Relaxed structures from a DFT study of Te on Sb's site at the intrinsic stacking fault on (111) in AlSb (F-43m)

They can include metastable forms, forms that only their symmetry keeps from distorting, and reference structures, such as a clean host or a free molecule. Many lattices were held, and may come from another functional. Learned potentials proposed many of the starting structures, and made any amorphous part.

A periodic cell with the fault and a point defect at one site (96 Al, 95 Sb and 1 Te atoms, charge +1), relaxed in r2SCAN:
192
Lattice="13.1117 -7.5701 0 0 15.1401 0 0 0 28.5801" pbc="T T T"
Al 10.917 -3.779 0
Al 4.446 -0.043 0.016
Al 6.566 3.791 0
Al 2.186 3.874 0.017
Al 13.036 7.526 0.017
Al 2.186 11.344 0
Sb 10.92 -3.781 2.668
Sb 0.011 0.006 2.675
Sb 4.36 0.007 2.674
Sb 8.741 0.003 2.663
Sb 13.11 -0.001 2.663
Sb 2.186 3.773 2.675
Sb 6.563 3.789 2.668
Sb 10.929 3.784 2.663
Sb 4.373 7.569 2.663
Sb 8.742 7.573 2.663
Sb 2.186 11.348 2.668
Sb 6.554 11.354 2.663
Al 8.738 -5.046 3.563
Al 13.099 -5.038 3.567
Al 6.561 -1.264 3.555
Al 10.925 -1.258 3.563
Al 4.384 2.531 3.567
Al 8.746 2.524 3.563
Al 13.11 2.52 3.563
Al 2.186 6.314 3.555
Al 6.558 6.312 3.563
Al 10.922 6.306 3.555
Al 4.373 10.09 3.563
Al 2.186 13.863 3.567
Sb 8.74 -5.046 6.234
Sb 2.186 -1.262 6.236
Sb 6.553 -1.26 6.227
Sb 10.925 -1.26 6.234
Sb 0 2.524 6.236
Sb 4.371 2.524 6.236
Sb 8.743 2.524 6.234
Sb 2.186 6.305 6.227
Sb 6.557 6.31 6.234
Sb 10.93 6.311 6.228
Sb 0 10.092 6.234
Sb 4.371 10.092 6.234
Al 10.925 -6.308 7.125
Al 4.372 -2.525 7.125
Al 8.74 -2.522 7.122
Al 2.186 1.262 7.126
Al 6.559 1.262 7.125
Al 10.927 1.262 7.128
Al -0.001 5.049 7.125
Al 4.372 5.049 7.125
Al 8.744 5.048 7.122
Al 2.186 8.83 7.122
Al 6.556 8.832 7.128
Al -0.001 12.615 7.125
Sb 10.926 -6.308 9.796
Sb 4.371 -2.523 9.796
Sb 8.74 -2.522 9.795
Sb 2.185 1.262 9.797
Sb 6.556 1.262 9.796
Sb 10.927 1.262 9.799
Sb 0 5.047 9.796
Sb 4.371 5.047 9.796
Sb 8.742 5.048 9.795
Sb 2.185 8.831 9.795
Sb 6.556 8.832 9.799
Sb 0 12.617 9.796
Al 6.556 -3.784 10.694
Al 10.926 -3.784 10.691
Al 0 0 10.693
Al 4.371 0 10.692
Al 8.741 0 10.694
Al 2.186 3.786 10.692
Al 6.557 3.786 10.691
Al 10.926 3.786 10.694
Al 0.001 7.57 10.694
Al 4.37 7.57 10.694
Al 8.742 7.57 10.694
Al 2.185 11.355 10.691
Sb 6.556 -3.784 13.38
Sb 10.926 -3.785 13.377
Sb -0.001 0 13.378
Sb 4.37 0 13.378
Sb 8.741 -0.001 13.379
Sb 2.185 3.785 13.378
Sb 6.555 3.785 13.378
Sb 10.926 3.786 13.38
Sb 0 7.57 13.38
Sb 4.37 7.57 13.38
Sb 8.741 7.569 13.379
Sb 2.185 11.355 13.377
Al 10.926 -6.308 14.276
Al 4.37 -2.523 14.276
Al 8.742 -2.524 14.277
Al 2.185 1.262 14.275
Al 6.555 1.262 14.276
Al 10.926 1.262 14.275
Al -0.001 5.046 14.276
Al 4.37 5.047 14.276
Al 8.74 5.046 14.277
Al 2.185 8.833 14.277
Al 6.555 8.832 14.275
Al 0 12.617 14.276
Sb 10.927 -6.308 16.964
Sb 4.371 -2.523 16.964
Sb 8.744 -2.524 16.965
Sb 2.185 1.262 16.963
Sb 6.556 1.262 16.964
Sb 10.927 1.262 16.962
Sb 0 5.047 16.964
Sb 4.37 5.047 16.964
Sb 8.739 5.046 16.965
Sb 2.185 8.835 16.965
Sb 6.556 8.832 16.962
Sb 0 12.617 16.964
Al 6.557 -3.785 17.852
Al 10.929 -3.786 17.856
Al 0.001 0.001 17.852
Al 4.37 0.001 17.851
Al 8.742 0 17.852
Al 2.186 3.785 17.851
Al 6.554 3.784 17.856
Al 10.926 3.785 17.852
Al 0 7.572 17.852
Al 4.371 7.572 17.852
Al 8.741 7.57 17.852
Al 2.186 11.359 17.856
Sb 6.557 -3.786 20.53
Sb 10.929 -3.786 20.536
Sb 4.373 -0.001 20.531
Sb 8.743 0 20.53
Sb 2.185 3.788 20.531
Sb 6.554 3.784 20.536
Sb 10.925 3.784 20.53
Sb 0 7.573 20.53
Sb 4.371 7.572 20.53
Sb 8.739 7.57 20.529
Sb 13.11 7.569 20.532
Sb 2.185 11.358 20.536
Al 8.742 -5.048 21.417
Al 2.186 -1.256 21.415
Al 6.56 -1.263 21.413
Al 10.928 -1.261 21.417
Al 0.005 2.521 21.415
Al 4.366 2.521 21.415
Al 8.741 2.522 21.417
Al 13.11 2.525 21.417
Al 2.185 6.313 21.413
Al 6.554 6.31 21.417
Al 10.923 6.307 21.413
Al 4.372 10.095 21.417
Sb 8.739 -5.046 24.097
Sb 13.099 -5.038 24.107
Sb 6.564 -1.266 24.093
Sb 10.925 -1.259 24.097
Sb 4.385 2.532 24.106
Sb 8.744 2.524 24.097
Sb 2.185 6.318 24.093
Sb 6.557 6.311 24.097
Sb 10.919 6.305 24.093
Sb -0.001 10.092 24.097
Sb 4.372 10.091 24.097
Sb 2.185 13.863 24.106
Al 2.186 1.262 24.903
Al 4.385 -2.527 24.981
Al 8.747 -2.526 24.991
Al 6.567 1.252 24.981
Al 10.927 1.262 24.992
Al 8.736 5.044 24.991
Al 13.098 5.043 24.981
Al 0.004 5.062 24.981
Al 4.368 5.062 24.981
Al 2.186 8.838 24.991
Al 6.556 8.832 24.992
Al 10.916 8.823 24.981
Sb 10.921 -6.294 27.659
Sb 8.739 -2.521 27.667
Sb 13.097 -2.525 27.659
Te 2.186 1.262 27.671
Sb 6.561 1.276 27.659
Sb 10.927 1.262 27.669
Sb 4.386 5.045 27.659
Sb 8.744 5.049 27.667
Sb 2.186 8.829 27.668
Sb 6.556 8.832 27.669
Sb 0.01 12.605 27.659
Sb 4.361 12.606 27.659
Al 6.56 -3.785 28.573
Al 8.744 -0.002 28.573
Al 10.923 3.785 28.573
Al 0.002 7.574 28.573
Al 4.37 7.574 28.573
Al 8.739 7.568 28.573
